Relaxed point defects in Gd2Mg2Ni2Cd (Cmmm)

Each is one defect in a periodic cell, named by the atoms that it adds and removes. Nearby atoms may have rearranged, and its site needn't be the most stable one. Unless it was free, the lattice is the bulk crystal's, which may come from another functional.

One interstitial H atom (Cd4Gd8HMg8Ni8), relaxed in r2SCAN with the lattice free:
29
Lattice="-7.8607 -0.0006 0 19.6518 0.0014 -7.2899 9.8253 -10.3851 0.0001" pbc="T T T"
Gd 21.625 -6.732 -7.277
Cd 11.798 -0.006 -7.289
Mg 15.74 -8.812 -5.473
Mg 19.649 -8.804 -5.477
Ni 15.762 -6.033 -5.482
Ni 19.627 -6.03 -5.484
Ni 17.692 -4.4 -5.498
Mg 9.827 -1.571 -5.53
Mg 13.771 -1.598 -5.47
Ni 13.766 -4.412 -5.41
Gd 9.836 -6.747 -3.652
Gd 13.761 -6.739 -3.652
H 13.766 -4.463 -3.652
Gd 7.945 -3.622 -3.652
Gd 11.723 -3.622 -3.652
Cd 3.924 -0.024 -3.652
Cd 7.883 -0.024 -3.652
Ni 5.905 -4.412 -1.894
Mg 7.879 -8.813 -1.831
Mg 11.788 -8.805 -1.827
Ni 3.906 -6.031 -1.82
Ni 7.901 -6.034 -1.822
Ni 1.97 -4.401 -1.805
Mg 1.966 -1.572 -1.774
Mg 5.91 -1.599 -1.834
Gd 5.903 -6.733 -0.027
Gd -3.923 -3.673 -0.01
Gd 0.007 -3.673 -0.004
Cd -3.923 -0.007 -0.015
